Relaxed point defects in Pt5BeTa (P4/mmm)

Each is one defect in a periodic cell, named by the atoms that it adds and removes. Nearby atoms may have rearranged, and its site needn't be the most stable one. Unless it was free, the lattice is the bulk crystal's, which may come from another functional.

One Ta vacancy (Be8Pt40Ta7), relaxed in r2SCAN:
55
Lattice="0 7.8386 -6.7292 7.8386 0 -6.7292 0 -7.8386 -6.7292" pbc="T T T"
Pt 5.881 0 -18.22
Be 3.914 0.005 -16.812
Pt 5.877 0 -15.426
Ta 5.923 -5.879 -13.458
Ta 5.879 -1.96 -13.458
Ta 1.96 -1.915 -13.458
Pt 3.895 0.024 -13.458
Ta 5.834 1.96 -13.458
Pt 3.918 -5.879 -11.487
Pt 1.96 -3.921 -11.487
Pt 5.881 -3.919 -11.491
Pt 0 -1.958 -11.491
Pt 3.919 -1.958 -11.491
Pt 1.96 0.009 -11.486
Pt 5.877 0 -11.491
Pt 0.009 1.96 -11.486
Pt 3.91 1.96 -11.486
Pt 1.96 3.91 -11.486
Pt 5.877 3.919 -11.491
Pt 3.919 5.877 -11.491
Be 0.005 -3.924 -10.083
Be 3.914 -3.924 -10.083
Be 0.005 0.005 -10.104
Be 3.914 0.005 -10.104
Be 3.914 3.914 -10.104
Pt 3.91 -5.879 -8.701
Pt 1.96 -3.929 -8.701
Pt 5.877 -3.919 -8.696
Pt 0 -1.962 -8.696
Pt 3.919 -1.962 -8.696
Pt 1.96 0.001 -8.7
Pt 5.881 0 -8.696
Pt 0.001 1.96 -8.7
Pt 3.918 1.96 -8.7
Pt 1.96 3.918 -8.7
Pt 5.881 3.919 -8.696
Pt 3.919 5.881 -8.696
Pt 0.024 -7.815 -6.729
Pt 0.024 -3.943 -6.729
Pt 3.895 -3.943 -6.729
Ta 1.96 -2.004 -6.729
Ta 5.879 -1.96 -6.729
Pt 0.003 0.003 -6.729
Pt 3.916 0.003 -6.729
Ta 1.96 1.96 -6.729
Pt 0.003 3.916 -6.729
Pt 3.916 3.916 -6.729
Pt 0 -1.962 -4.762
Pt 1.96 0.001 -4.758
Pt 0.001 1.96 -4.758
Be 0.005 -3.924 -3.375
Be 0.005 0.005 -3.354
Pt 0 -1.958 -1.967
Pt 1.96 0.009 -1.972
Pt 0.009 1.96 -1.972

One Pt vacancy (Be8Pt39Ta8), relaxed in r2SCAN:
55
Lattice="0 7.8386 -6.7292 7.8386 0 -6.7292 0 -7.8386 -6.7292" pbc="T T T"
Pt 5.912 0 -18.277
Pt 5.882 0 -15.431
Ta 5.876 -1.963 -13.458
Pt 3.919 0 -13.458
Ta 5.876 1.963 -13.458
Pt 3.925 -5.883 -11.495
Pt 1.956 -3.914 -11.495
Pt 5.883 -3.925 -11.495
Pt 3.914 -1.956 -11.495
Pt 0 -1.927 -11.548
Pt 1.927 0 -11.548
Pt 5.882 0 -11.486
Pt 0 1.927 -11.548
Pt 3.914 1.956 -11.495
Pt 1.956 3.914 -11.495
Pt 5.883 3.925 -11.495
Pt 3.925 5.883 -11.495
Be 3.919 -3.919 -10.094
Be 0 0 -10.118
Be 3.919 0 -10.094
Be 3.919 3.919 -10.094
Pt 3.914 -5.883 -8.692
Pt 1.956 -3.925 -8.692
Pt 5.883 -3.914 -8.692
Pt 0 -1.957 -8.702
Pt 3.925 -1.956 -8.692
Pt 1.957 0 -8.702
Pt 0 1.957 -8.702
Pt 3.925 1.956 -8.692
Pt 1.956 3.925 -8.692
Pt 5.883 3.914 -8.692
Pt 3.914 5.883 -8.692
Pt 5.912 0 -8.64
Ta 1.927 -5.911 -6.729
Pt 0 -3.919 -6.729
Pt 3.919 -3.919 -6.729
Ta 1.963 -1.963 -6.729
Ta 5.911 -1.927 -6.729
Pt 0 0 -6.729
Pt 3.919 0 -6.729
Ta 5.911 1.927 -6.729
Ta 1.963 1.963 -6.729
Pt 0 3.919 -6.729
Pt 3.919 3.919 -6.729
Ta 1.927 5.911 -6.729
Pt 0 -1.957 -4.757
Pt 1.957 0 -4.757
Pt 0 1.957 -4.757
Be 0 -3.919 -3.365
Be 3.919 0 -3.365
Be 0 3.919 -3.365
Be 0 0 -3.34
Pt 0 -1.927 -1.91
Pt 1.927 0 -1.91
Pt 0 1.927 -1.91

One Be vacancy (Be7Pt40Ta8), relaxed in r2SCAN:
55
Lattice="0 7.8386 -6.7292 7.8386 0 -6.7292 0 -7.8386 -6.7292" pbc="T T T"
Pt 5.887 0 -18.211
Pt 5.887 0 -15.435
Ta 5.884 -1.955 -13.482
Pt 3.919 0 -13.458
Ta 5.884 1.955 -13.482
Ta 5.884 -5.884 -13.435
Ta 1.955 -1.955 -13.435
Pt 0 0 -13.438
Ta 1.955 1.955 -13.435
Ta 5.884 5.884 -13.435
Pt 3.917 -5.879 -11.493
Pt 1.96 -3.921 -11.493
Pt 5.879 -3.917 -11.493
Pt 0 -1.951 -11.482
Pt 3.921 -1.96 -11.493
Pt 1.951 0 -11.482
Pt 5.88 0 -11.499
Pt 0 1.951 -11.482
Pt 3.921 1.96 -11.493
Pt 1.96 3.921 -11.493
Pt 5.879 3.917 -11.493
Pt 3.917 5.879 -11.493
Be 3.919 -3.919 -10.094
Be 3.921 0 -10.094
Be 3.919 3.919 -10.094
Pt 3.917 -5.879 -8.695
Pt 1.96 -3.921 -8.695
Pt 5.879 -3.917 -8.695
Pt 0 -1.951 -8.706
Pt 3.921 -1.96 -8.695
Pt 1.951 0 -8.706
Pt 5.88 0 -8.689
Pt 0 1.951 -8.706
Pt 3.921 1.96 -8.695
Pt 1.96 3.921 -8.695
Pt 5.879 3.917 -8.695
Pt 3.917 5.879 -8.695
Ta 1.955 -1.955 -6.753
Ta 1.955 1.955 -6.753
Pt 0 -3.919 -6.729
Pt 3.919 -3.919 -6.729
Pt 0 0 -6.75
Pt 3.919 0 -6.729
Pt 0 3.919 -6.729
Pt 3.919 3.919 -6.729
Pt 0 -1.958 -4.769
Pt 1.958 0 -4.769
Pt 0 1.958 -4.769
Be 0 -3.917 -3.365
Be 0 0 -3.365
Be 3.917 0 -3.365
Be 0 3.917 -3.365
Pt 0 -1.958 -1.96
Pt 1.958 0 -1.96
Pt 0 1.958 -1.96
